Relaxed structures: GaTaO4

The amount of S in GaTaO4 was varied, by putting it in place of one O atom (next to 1 Ga and 2 Ta) in cells of 24 and 12 atoms. In each cell the atoms and the lattice relaxed.

GaTaO4 (P2/c), relaxed in r2SCAN+D3(BJ):
{"group": "P2/c", "cell": {"a": 4.585, "b": 5.559, "c": 4.955, "beta": 90.61}, "sites": [["Ga", "2e", 0, 0.1619, 0.75], ["O", "4g", 0.2292, 0.1132, 0.4212], ["O", "4g", 0.2712, 0.3865, 0.9192], ["Ta", "2f", 0.5, 0.3197, 0.25]]}

S substituting for O (next to 1 Ga and 2 Ta) in GaTaO4 (P2/c), 6.25% S, relaxed in HSE06:
24
Lattice="-4.6854 -0.1104 -5.0704 4.6722 0.0813 -4.9752 -4.7956 -5.7627 -0.0648" pbc="T T T"
Ga 0.041 -1.005 -8.896
Ta -2.484 -3.912 -8.813
O -3.712 -5.104 -8.041
O -3.413 -2.221 -7.972
O -1.054 -0.678 -7.271
O -1.347 -3.515 -7.173
Ga -4.864 -5.099 -6.408
Ta -2.278 -1.832 -6.334
O -3.572 -0.665 -5.51
S -3.793 -3.46 -5.423
O 1.23 -3.459 -5.393
O 0.985 -0.72 -5.418
O -1.145 -5.035 -4.668
O -6.077 -2.259 -4.671
O -1.332 -2.236 -4.676
O -5.925 -5.221 -4.645
Ta -2.346 -3.963 -3.671
Ga -0.049 -0.937 -3.745
O -3.67 -5.09 -2.93
O -3.388 -2.218 -2.917
O -1.373 -3.521 -2.079
O -1.07 -0.701 -2.09
Ga -4.739 -4.792 -1.306
Ta -2.33 -1.857 -1.273

S substituting for O (next to 1 Ga and 2 Ta) in GaTaO4 (P2/c), 6.25% S, relaxed in PBEsol:
24
Lattice="-4.6749 -0.0973 -5.0673 4.6782 0.0724 -4.9874 -4.7802 -5.7448 -0.0547" pbc="T T T"
Ga 0.064 -0.99 -8.903
Ta -2.457 -3.891 -8.82
O -3.689 -5.094 -8.041
O -3.396 -2.215 -7.967
O -1.048 -0.671 -7.284
O -1.327 -3.504 -7.174
Ga -4.838 -5.078 -6.404
Ta -2.26 -1.829 -6.327
O -3.551 -0.646 -5.511
O 1.239 -3.452 -5.405
S -3.79 -3.432 -5.41
O 1 -0.717 -5.419
O -1.13 -5.033 -4.677
O -6.057 -2.25 -4.658
O -1.312 -2.237 -4.664
O -5.908 -5.203 -4.641
Ta -2.322 -3.948 -3.678
Ga -0.029 -0.923 -3.74
O -3.654 -5.085 -2.936
O -3.381 -2.21 -2.914
O -1.359 -3.506 -2.072
O -1.06 -0.685 -2.084
Ga -4.729 -4.784 -1.309
Ta -2.327 -1.852 -1.272

S substituting for O (next to 1 Ga and 2 Ta) in GaTaO4 (P2/c), 6.25% S, relaxed in r2SCAN:
24
Lattice="-4.6755 -0.1074 -5.0679 4.6779 0.0807 -4.9871 -4.7913 -5.7615 -0.0561" pbc="T T T"
Ga 0.054 -0.994 -8.901
Ta -2.47 -3.91 -8.818
O -3.699 -5.108 -8.04
O -3.402 -2.219 -7.977
O -1.048 -0.671 -7.28
O -1.325 -3.513 -7.179
Ga -4.856 -5.094 -6.403
Ta -2.264 -1.829 -6.329
O -3.56 -0.657 -5.507
S -3.775 -3.461 -5.427
O 1.231 -3.46 -5.403
O 0.994 -0.716 -5.423
O -1.137 -5.04 -4.671
O -6.06 -2.254 -4.663
O -1.311 -2.231 -4.67
O -5.916 -5.222 -4.645
Ta -2.341 -3.97 -3.669
Ga -0.039 -0.934 -3.747
O -3.667 -5.099 -2.929
O -3.387 -2.216 -2.916
O -1.363 -3.52 -2.075
O -1.064 -0.691 -2.089
Ga -4.738 -4.796 -1.302
Ta -2.327 -1.851 -1.271

S substituting for O (next to 1 Ga and 2 Ta) in GaTaO4 (P2/c), 6.25% S, relaxed in r2SCAN+D3(BJ):
24
Lattice="-4.6608 -0.1041 -5.0526 4.6708 0.0769 -4.9791 -4.7762 -5.7389 -0.0527" pbc="T T T"
Ga 0.063 -0.992 -8.881
Ta -2.454 -3.896 -8.796
O -3.682 -5.094 -8.017
O -3.39 -2.214 -7.954
O -1.044 -0.664 -7.269
O -1.311 -3.498 -7.162
Ga -4.837 -5.072 -6.386
Ta -2.252 -1.819 -6.309
O -3.544 -0.649 -5.49
S -3.761 -3.445 -5.408
O 1.231 -3.447 -5.395
O 0.996 -0.711 -5.409
O -1.128 -5.029 -4.666
O -1.299 -2.229 -4.653
O -5.898 -5.204 -4.635
O -6.04 -2.246 -4.644
Ta -2.324 -3.959 -3.66
Ga -0.031 -0.927 -3.734
O -3.654 -5.086 -2.922
O -3.379 -2.21 -2.905
O -1.353 -3.505 -2.067
O -1.059 -0.681 -2.084
Ga -4.723 -4.776 -1.299
Ta -2.321 -1.839 -1.267

S substituting for O (next to 1 Ga and 2 Ta) in GaTaO4 (P2/c), 12.5% S, relaxed in HSE06:
12
Lattice="-4.7835 -0.2865 -0.0826 -0.0441 0.112 -5.0517 -0.3494 -5.8648 0.1234" pbc="T T T"
O -1.394 -1.895 -4.768
O -1.494 -5.11 -4.48
Ga -4.768 -1.206 -3.923
Ta -2.813 -4.253 -3.439
O -3.505 -2.383 -2.972
O -4.075 -5.502 -2.898
O -1.153 -0.624 -2.198
O -1.505 -3.633 -2.068
Ta -2.295 -1.902 -1.282
Ga -0.466 -5.083 -1.132
O -3.749 -0.889 -0.52
S -3.844 -3.754 -0.385

S substituting for O (next to 1 Ga and 2 Ta) in GaTaO4 (P2/c), 12.5% S, relaxed in PBEsol:
12
Lattice="-4.7953 -0.3012 -0.079 -0.0397 0.0982 -5.0306 -0.369 -5.8506 0.1076" pbc="T T T"
O -1.394 -1.935 -4.743
O -1.507 -5.128 -4.471
Ga -4.792 -1.226 -3.908
Ta -2.831 -4.27 -3.416
O -3.526 -2.401 -2.961
O -4.113 -5.52 -2.9
O -1.179 -0.604 -2.195
O -1.492 -3.611 -2.079
Ta -2.304 -1.904 -1.286
Ga -0.48 -5.058 -1.139
O -3.762 -0.901 -0.518
S -3.844 -3.763 -0.396

S substituting for O (next to 1 Ga and 2 Ta) in GaTaO4 (P2/c), 12.5% S, relaxed in r2SCAN:
12
Lattice="-4.7852 -0.2932 -0.0785 -0.0387 0.0956 -5.0484 -0.3578 -5.8601 0.1048" pbc="T T T"
O -1.392 -1.93 -4.758
O -1.488 -5.138 -4.489
Ga -4.781 -1.211 -3.918
Ta -2.816 -4.261 -3.449
O -3.516 -2.389 -2.976
O -4.083 -5.512 -2.909
O -1.159 -0.621 -2.195
O -1.492 -3.631 -2.085
Ta -2.298 -1.907 -1.284
Ga -0.472 -5.079 -1.149
O -3.753 -0.897 -0.518
S -3.84 -3.769 -0.403

S substituting for O (next to 1 Ga and 2 Ta) in GaTaO4 (P2/c), 12.5% S, relaxed in r2SCAN+D3(BJ):
12
Lattice="-4.78 -0.3002 -0.0779 -0.038 0.0899 -5.025 -0.3672 -5.8383 0.0982" pbc="T T T"
O -1.392 -1.939 -4.731
O -1.493 -5.128 -4.475
Ga -4.782 -1.218 -3.901
Ta -2.819 -4.261 -3.424
O -3.523 -2.395 -2.964
O -4.093 -5.51 -2.902
O -1.17 -0.606 -2.189
O -1.48 -3.61 -2.085
Ta -2.297 -1.901 -1.28
Ga -0.48 -5.054 -1.15
O -3.754 -0.902 -0.516
S -3.829 -3.768 -0.411
